Relaxed point defects in AlMgAsTe (Pca21)

Each is one defect in a periodic cell, named by the atoms that it adds and removes. Nearby atoms may have rearranged, and its site needn't be the most stable one. Unless it was free, the lattice is the bulk crystal's, which may come from another functional.

Ge in place of one As atom (Al12As11GeMg12Te12, charge +1), relaxed in r2SCAN:
48
Lattice="-7.3204 0 6.8651 0 -8.804 6.8651 7.3204 8.804 6.8651" pbc="T T T"
Ge 0.873 0.53 2.388
Al -1.014 -0.576 3.68
As -4.303 0.936 5.906
As 3.017 0.922 5.999
Te -0.396 -5.607 6.115
As -0.7 -0.894 6.059
Te -0.385 3.117 6.089
Te 3.254 5.665 6.131
Mg 4.21 3.094 6.746
Mg 0.545 -3.039 6.816
Al -2.958 -0.823 6.974
Al 0.755 0.862 6.955
As 4.245 7.886 9.341
Te -6.635 -2.269 9.391
As 4.313 -0.959 9.365
As -2.855 -0.917 9.425
As 0.731 0.898 9.409
Te -3.33 -5.644 9.509
Te 4.073 3.2 9.539
Te 0.391 5.569 9.541
Te 0.395 -3.309 9.59
Te -3.229 3.125 9.571
Mg -0.643 -5.955 10.209
Mg 3.122 -3.113 10.202
Mg 3.089 5.745 10.212
Mg -4.047 -3.015 10.277
Al 2.984 0.846 10.332
Mg -0.526 3.003 10.275
Al -0.617 -0.914 10.354
Al -4.265 0.797 10.423
As -0.655 -0.927 12.817
As 3.002 0.947 12.788
Te -4.067 -3.17 13.033
Te 3.269 5.685 12.982
Te -0.372 3.209 13.072
Mg 0.543 5.836 13.501
Al -6.583 -7.972 13.64
Mg 0.537 -3.085 13.615
Mg 4.172 3.104 13.584
Mg -3.103 -5.744 13.652
Al 4.388 -0.826 13.728
Al 0.743 0.856 13.73
Al -2.914 -0.859 13.778
As 0.675 0.829 16.188
Al -0.747 -0.935 17.125
Al 2.893 0.843 17.186
Mg -0.68 2.724 17.161
As -0.715 -0.88 19.565

Ge in place of one As atom (Al12As11GeMg12Te12, charge +3), relaxed in r2SCAN:
48
Lattice="-7.3204 0 6.8651 0 -8.804 6.8651 7.3204 8.804 6.8651" pbc="T T T"
Al -0.883 -0.944 3.736
As -4.215 0.984 5.778
Te -0.416 3.088 5.822
As -0.628 -0.971 6.111
As 3.015 1.023 6.189
Te 3.231 5.648 6.224
Te -0.327 -5.82 6.641
Al -2.961 -0.806 6.819
Mg 0.593 -3.125 6.881
Al 0.684 0.924 6.936
Mg 4.263 3.163 6.983
Ge -5.916 -0.192 9.103
As -3.197 -0.847 9.307
As 4.408 7.977 9.305
Te -3.496 -5.588 9.391
Te -6.795 -2.804 9.383
As 4.231 -0.916 9.424
As 0.582 1.101 9.376
Te 0.366 5.63 9.404
Te -3.505 3.196 9.478
Te 0.279 -2.941 9.635
Te 4.171 3.213 9.765
Mg -0.837 -5.438 9.93
Mg 3.095 5.811 10.11
Mg -0.713 3.187 10.203
Mg -4.133 -3.07 10.288
Mg 3.036 -3.016 10.331
Al -0.787 -0.632 10.42
Al 2.864 0.894 10.36
Al -4.223 0.985 10.683
Mg 6.71 2.645 10.687
As -0.743 -0.862 12.847
As 2.942 0.911 12.81
Te 3.259 5.724 12.911
Te -4.067 -3.128 13.019
Te -0.444 3.174 12.967
Mg 0.519 5.714 13.389
Mg -3.088 -5.695 13.548
Mg 0.456 -3.099 13.455
Mg 4.112 3.102 13.482
Al -6.394 -8.262 13.553
Al 4.399 -0.835 13.689
Al 0.687 0.905 13.763
Al -2.962 -0.843 13.861
As 0.651 0.882 16.223
Al -0.777 -0.92 17.076
Al 2.923 0.857 17.096
As -0.716 -0.973 19.516

Ge in place of one As atom (Al12As11GeMg12Te12, charge +2, atomic moments summing to 0.5 μB), loosely relaxed in r2SCAN:
48
Lattice="-7.3204 0 6.8651 0 -8.804 6.8651 7.3204 8.804 6.8651" pbc="T T T"
Ge 0.89 0.455 2.336
Al -0.984 -0.685 3.733
As -4.282 0.934 5.884
As 3.016 0.926 6.028
Te -0.383 -5.631 6.122
As -0.681 -0.917 6.1
Te -0.384 3.113 6.101
Te 3.247 5.671 6.14
Mg 0.556 -3.075 6.82
Mg 4.202 3.111 6.77
Al -2.966 -0.832 6.951
Al 0.747 0.869 6.979
As 4.295 7.916 9.335
Te -6.625 -2.309 9.359
As -2.896 -0.913 9.408
As 4.299 -0.941 9.37
As 0.712 0.922 9.42
Te -3.297 -5.656 9.499
Te 0.392 5.59 9.528
Te 0.36 -3.272 9.593
Te -3.283 3.142 9.562
Te 4.068 3.207 9.552
Mg -0.621 -5.907 10.231
Mg 3.098 -3.074 10.226
Mg 3.099 5.757 10.207
Mg -4.035 -3.045 10.284
Al 2.971 0.863 10.344
Mg -0.531 3.036 10.275
Al -0.641 -0.867 10.373
Al -4.22 0.833 10.483
As -0.67 -0.918 12.822
As 2.996 0.95 12.794
Te -4.067 -3.174 13.033
Te 3.275 5.678 12.974
Te -0.39 3.201 13.06
Mg 0.541 5.81 13.454
Al -6.56 -7.992 13.586
Mg -3.11 -5.744 13.634
Mg 0.525 -3.08 13.602
Mg 4.185 3.097 13.576
Al 4.393 -0.824 13.715
Al 0.736 0.858 13.73
Al -2.921 -0.875 13.79
As 0.68 0.835 16.183
Al -0.755 -0.923 17.115
Al 2.899 0.85 17.172
Mg -0.683 2.72 17.161
As -0.716 -0.896 19.552

Ge in place of one As atom (Al24As23GeMg24Te24, charge -1), relaxed in r2SCAN:
96
Lattice="7.3204 8.804 -6.8651 7.3204 -8.804 -6.8651 -14.6408 0 -6.8651" pbc="T T T"
Ge 0.678 0.962 -18.064
Mg -0.529 3.057 -17.244
Al -0.708 -0.78 -17.114
Al 2.895 0.845 -17.11
As -0.707 -0.921 -14.621
As 6.631 -0.912 -14.629
As -4.353 0.924 -14.632
As 2.977 0.927 -14.618
As 10.293 0.929 -14.632
Te -4.101 -3.152 -14.461
Te 3.23 -3.139 -14.471
Te -4.1 5.665 -14.461
Te -0.448 3.171 -14.426
Mg -3.164 -5.738 -13.804
Mg -6.824 -3.085 -13.818
Mg 0.505 -3.061 -13.83
Mg -3.16 3.085 -13.816
Mg 4.172 3.074 -13.826
Mg -6.82 5.764 -13.795
Al -2.951 -0.849 -13.663
Al 4.371 -0.833 -13.666
Al 11.702 -0.84 -13.662
Al -6.609 0.862 -13.672
Al 0.708 0.851 -13.681
Al 8.038 0.854 -13.668
Al -6.605 -7.952 -13.628
As -2.987 -0.92 -11.19
As 4.345 -0.919 -11.195
As 11.645 -0.937 -11.194
As -6.643 0.927 -11.201
As 0.68 0.92 -11.199
As 7.994 0.922 -11.197
As -2.958 7.894 -11.196
Te 4.073 -5.651 -11.051
Te 7.729 -3.149 -11.053
Te -3.202 -5.643 -11.02
Te -6.908 -3.144 -11.027
Te 0.437 -3.142 -11.035
Te -3.249 3.166 -11.02
Te 4.087 3.154 -11.031
Te 11.364 3.17 -11.029
Te -6.924 5.634 -11.019
Te 0.444 5.655 -11.025
Mg -0.512 -5.722 -10.396
Mg 6.794 -5.73 -10.408
Mg -4.183 -3.091 -10.405
Mg 3.147 -3.072 -10.393
Mg 10.446 -3.074 -10.389
Mg -7.839 3.078 -10.394
Mg -0.524 3.077 -10.41
Mg 6.804 3.079 -10.393
Mg 3.154 5.733 -10.39
Mg -4.209 5.76 -10.405
Al -8.037 -0.848 -10.243
Al -0.725 -0.847 -10.242
Al 6.599 -0.849 -10.236
Al 10.26 0.845 -10.246
Al -4.385 0.857 -10.241
Al 2.937 0.851 -10.243
Al -0.719 7.952 -10.239
As -8.014 -0.91 -7.767
As -0.696 -0.913 -7.769
As 6.634 -0.915 -7.766
As -11.677 0.925 -7.793
As -4.359 0.929 -7.77
As 2.97 0.926 -7.771
As 6.623 7.9 -7.789
Te -0.425 -5.647 -7.6
Te 6.885 -5.636 -7.646
Te -4.092 -3.149 -7.607
Te 3.231 -3.148 -7.606
Te -7.76 3.157 -7.597
Te -0.434 3.16 -7.614
Te 6.894 3.168 -7.607
Te 3.234 5.658 -7.607
Mg 4.194 -5.726 -6.95
Mg -6.814 -3.064 -6.955
Mg 0.512 -3.067 -6.968
Mg -3.156 3.086 -6.973
Mg 4.175 3.085 -6.968
Mg 0.517 5.74 -6.969
Al -10.275 -0.827 -6.8
Al -2.959 -0.844 -6.815
Al 4.374 -0.846 -6.812
Al -6.615 0.859 -6.801
Al 0.711 0.857 -6.812
As -2.98 -0.915 -4.348
As 4.344 -0.918 -4.344
As -6.634 0.921 -4.328
As 0.68 0.918 -4.347
Te 0.411 -3.144 -4.185
Te 4.076 3.154 -4.182
Mg 3.127 -3.062 -3.519
Al -0.73 -0.847 -3.377
Al -4.378 0.851 -3.373
Al 2.944 0.852 -3.382

Ge in place of one As atom (Al24As23GeMg24Te24, atomic moments summing to 0.4 μB), relaxed in r2SCAN:
96
Lattice="7.3204 8.804 -6.8651 7.3204 -8.804 -6.8651 -14.6408 0 -6.8651" pbc="T T T"
Ge 0.759 0.779 -18.109
Mg -0.558 3.076 -17.248
Al -0.827 -0.787 -17.034
Al 2.98 0.903 -17.049
As -0.723 -0.914 -14.579
As 6.627 -0.903 -14.628
As -4.363 0.939 -14.622
As 2.985 0.947 -14.582
As 10.279 0.934 -14.63
Te -4.101 -3.136 -14.453
Te 3.225 -3.123 -14.457
Te -0.424 3.147 -14.479
Te -4.09 5.676 -14.459
Mg -3.15 -5.715 -13.821
Mg 0.506 -3.06 -13.813
Mg -6.817 -3.049 -13.813
Mg -3.156 3.093 -13.82
Mg 4.177 3.103 -13.792
Mg -6.816 5.773 -13.816
Al -6.611 -7.927 -13.72
Al 11.687 -0.829 -13.666
Al 0.714 0.849 -13.654
Al -6.619 0.876 -13.661
Al 8.024 0.868 -13.664
Al -2.975 -0.832 -13.636
Al 4.379 -0.83 -13.648
As -2.995 -0.901 -11.172
As 4.337 -0.908 -11.182
As 11.598 -0.93 -11.192
As -6.648 0.942 -11.191
As 0.672 0.94 -11.186
As 7.974 0.946 -11.192
As -2.972 7.916 -11.192
Te -3.209 -5.614 -11.027
Te 4.074 -5.639 -11.029
Te -6.91 -3.156 -11.025
Te 0.426 -3.128 -11.027
Te 7.716 -3.14 -11.034
Te 11.389 3.141 -11.04
Te -3.255 3.182 -11.028
Te 4.074 3.172 -11.007
Te -6.919 5.738 -11.024
Te 0.418 5.662 -11.037
Mg -0.505 -5.707 -10.383
Mg 6.792 -5.721 -10.397
Mg -4.19 -3.062 -10.381
Mg 3.139 -3.062 -10.383
Mg 10.424 -3.08 -10.376
Mg -7.83 3.12 -10.404
Mg -0.534 3.091 -10.378
Mg 6.788 3.1 -10.375
Mg -4.195 5.773 -10.382
Mg 3.135 5.751 -10.387
Al -8.046 -0.833 -10.232
Al -0.73 -0.832 -10.228
Al 6.591 -0.833 -10.227
Al 10.223 0.849 -10.228
Al -4.392 0.875 -10.228
Al 2.932 0.863 -10.229
Al -0.718 7.97 -10.236
As -8.018 -0.901 -7.762
As -0.702 -0.899 -7.759
As 6.626 -0.897 -7.759
As -11.665 0.946 -7.799
As -4.361 0.948 -7.76
As 2.964 0.938 -7.76
As 6.612 7.905 -7.792
Te -0.434 -5.632 -7.593
Te 6.874 -5.616 -7.606
Te -4.096 -3.136 -7.595
Te 3.228 -3.134 -7.597
Te -7.753 3.175 -7.609
Te -0.44 3.175 -7.592
Te 6.888 3.184 -7.584
Te 3.225 5.675 -7.602
Mg 4.161 -5.716 -6.971
Mg -6.815 -3.056 -6.962
Mg 0.507 -3.052 -6.961
Mg -3.158 3.101 -6.955
Mg 4.166 3.099 -6.964
Mg 0.511 5.752 -6.955
Al -10.277 -0.815 -6.802
Al -2.962 -0.827 -6.808
Al 4.369 -0.832 -6.805
Al -6.616 0.872 -6.802
Al 0.705 0.871 -6.803
As -2.982 -0.906 -4.342
As 4.346 -0.913 -4.338
As -6.639 0.937 -4.33
As 0.683 0.934 -4.335
Te 0.427 -3.14 -4.175
Te 4.086 3.172 -4.176
Mg 3.143 -3.061 -3.519
Al -0.727 -0.839 -3.387
Al -4.382 0.862 -3.372
Al 2.953 0.867 -3.391
